Relaxed point defects in Ba3Y2O6 (I4/mmm)

Each is one defect in a periodic cell, named by the atoms that it adds and removes. Nearby atoms may have rearranged, and its site needn't be the most stable one. Unless it was free, the lattice is the bulk crystal's, which may come from another functional.

One interstitial Ga atom (Ba15GaO30Y10, charge +3), loosely relaxed in r2SCAN:
56
Lattice="8.748 -4.374 0 -4.374 -8.748 0 -2.187 -2.187 -10.7375" pbc="T T T"
Ba -2.162 -2.205 -10.681
O 4.37 -10.92 -9.279
O 2.178 -4.36 -9.319
O -0.026 -10.935 -9.096
O -2.206 -8.715 -9.102
O 0.021 -6.554 -9.016
O 2.202 -8.776 -8.856
O -2.163 -4.376 -8.819
O 2.16 -13.113 -8.697
Y -0.011 -8.752 -8.684
Y -0.082 -13.142 -8.617
O -4.362 -10.842 -8.649
Y 0.069 -4.328 -8.626
Y 4.379 -8.89 -8.469
Y -4.364 -8.599 -8.529
O 4.367 -6.636 -8.506
Ba -1.786 -6.54 -6.967
Ba 1.788 -10.939 -6.943
Ba 6.59 -6.523 -6.913
Ba -2.167 -10.907 -6.791
Ba 2.125 -6.529 -6.83
O -0.234 -12.77 -6.532
O -0.08 -8.793 -6.537
O 0.139 -4.632 -6.521
O 4.411 -9.455 -6.355
O -4.289 -8.195 -6.385
Ga 4.41 -11.021 -5.383
O 2.859 -11.039 -4.385
O -2.784 -6.661 -4.38
O 2.485 -6.52 -4.289
O 6.522 -6.439 -4.215
O 1.832 -2.234 -4.244
Ba 4.32 -4.467 -3.981
Ba -0.016 -8.751 -3.865
Ba 0.028 -4.304 -3.933
Ba 4.409 -8.403 -3.817
Ba -4.397 -9.141 -3.748
O 0.086 -10.97 -2.371
Y 2.312 -10.974 -2.252
Y -2.321 -6.579 -2.245
O -0.076 -6.561 -2.189
Y 2.158 -6.545 -2.2
Y 2.244 -2.241 -2.16
Y 6.548 -6.557 -2.062
O 2.164 -8.775 -1.953
O -2.223 -4.395 -2.007
O -2.172 -8.778 -1.745
O 4.358 -6.583 -1.702
O 2.216 -4.392 -1.74
O 0.008 -2.195 -1.682
O 6.603 -4.359 -1.61
O 4.379 -10.963 -1.472
Ba -0.002 -4.358 -0.063
Ba 0.015 -8.69 -0.036
Ba 4.343 -8.744 -0.012
Ba 4.372 -4.457 -0.002

One interstitial Ga atom (Ba15GaO30Y10, charge +1), relaxed in r2SCAN:
56
Lattice="8.748 -4.374 0 -4.374 -8.748 0 -2.187 -2.187 -10.7375" pbc="T T T"
O -4.395 -10.915 -9.156
O 2.213 -13.049 -9.064
O 2.227 -8.886 -9.116
O 4.39 -6.621 -9.084
O -0.091 -10.975 -9.004
O 0.082 -6.57 -8.988
O -2.23 -4.454 -8.993
O -2.223 -8.657 -8.886
O 2.188 -4.402 -8.938
Y -0.022 -13.213 -8.683
Y 0.014 -8.773 -8.721
Y 0.009 -4.333 -8.703
Y 4.358 -8.75 -8.57
Y -4.392 -8.787 -8.423
O 4.365 -10.922 -7.891
Ba -1.624 -6.617 -6.851
Ba -2.278 -11.018 -6.836
Ba 1.602 -11.047 -6.837
Ba 2.211 -6.522 -6.83
Ba 6.569 -6.638 -6.748
O 0.083 -8.735 -6.602
O 4.401 -4.529 -6.562
O 0.043 -4.356 -6.591
O -4.427 -9.424 -6.418
O 4.285 -8.51 -6.408
Ga 4.348 -10.441 -6.015
O -2.086 -11.1 -4.276
O 1.576 -10.964 -4.314
O -1.705 -6.364 -4.293
O 2.117 -6.447 -4.266
O 6.554 -6.765 -4.175
Ba -0.009 -8.707 -3.957
Ba 0.035 -4.298 -3.999
Ba -4.388 -8.814 -3.908
Ba 4.295 -4.367 -3.946
Ba 4.374 -8.472 -3.709
Y 2.108 -10.918 -2.279
Y -2.156 -6.487 -2.23
Y 2.115 -6.494 -2.153
Y 2.22 -2.17 -2.171
O 4.351 -10.861 -2.082
Y 6.582 -6.543 -2.079
O -2.206 -8.692 -2.012
O 2.175 -8.711 -1.854
O 6.58 -4.345 -1.874
O 4.341 -6.528 -1.814
O 0.027 -2.146 -1.758
O 2.163 -4.342 -1.677
O -0.015 -10.905 -1.595
O -0.015 -6.529 -1.619
O -2.224 -4.34 -1.469
Ba 4.243 -8.797 -0.079
Ba -4.353 -8.699 -0.06
Ba -0.032 -8.714 -0.028
Ba 0.057 -4.367 -0.034
Ba 4.381 -4.379 -0.046

One interstitial Ga atom (Ba15GaO30Y10, charge +2, atomic moments summing to 0.5 μB), loosely relaxed in r2SCAN:
56
Lattice="8.748 -4.374 0 -4.374 -8.748 0 -2.187 -2.187 -10.7375" pbc="T T T"
Ba -2.152 -2.205 -10.669
O 4.362 -10.929 -9.313
O 2.178 -4.366 -9.301
O -0.046 -10.968 -8.993
O 0.03 -6.532 -8.973
O -2.236 -8.7 -8.944
Y -0.014 -8.751 -8.755
O 2.217 -8.791 -8.837
O -2.156 -4.389 -8.825
O 2.133 -13.127 -8.705
Y -0.096 -13.169 -8.592
O -4.374 -10.835 -8.643
Y 0.072 -4.32 -8.621
Y 4.389 -8.906 -8.486
Y -4.399 -8.591 -8.527
O 4.37 -6.661 -8.493
Ba -1.771 -6.576 -6.958
Ba 1.75 -10.918 -6.922
Ba 6.589 -6.545 -6.916
Ba -2.139 -10.867 -6.806
Ba 2.104 -6.576 -6.835
O -0.037 -8.77 -6.533
O 0.143 -4.617 -6.513
O 4.128 -4.053 -6.503
O 4.409 -9.447 -6.373
O -4.333 -8.189 -6.386
Ga 4.397 -11.007 -5.389
O 2.851 -11.03 -4.374
O -2.798 -6.663 -4.377
O -2.535 -10.935 -4.257
O 2.461 -6.545 -4.287
O 6.559 -6.438 -4.243
Ba 4.306 -4.489 -3.962
Ba 0.028 -8.73 -3.868
Ba 0.065 -4.312 -3.931
Ba -4.392 -9.128 -3.762
Ba 4.382 -8.396 -3.822
O 0.092 -10.964 -2.373
Y 2.306 -10.994 -2.246
Y -2.327 -6.562 -2.248
O -0.087 -6.556 -2.21
Y 2.26 -2.2 -2.171
Y 6.578 -6.568 -2.091
Y 2.151 -6.55 -2.125
O 2.178 -8.801 -2.005
O -2.217 -4.391 -2.006
O 2.227 -4.359 -1.86
O -2.171 -8.748 -1.757
O 4.394 -6.573 -1.796
O 0.032 -2.193 -1.683
O 6.614 -4.379 -1.605
O 4.374 -10.963 -1.466
Ba 0.033 -4.393 -0.072
Ba 0.03 -8.653 -0.022
Ba 4.3 -8.729 -0.017
Ba 4.338 -4.475 -0.016
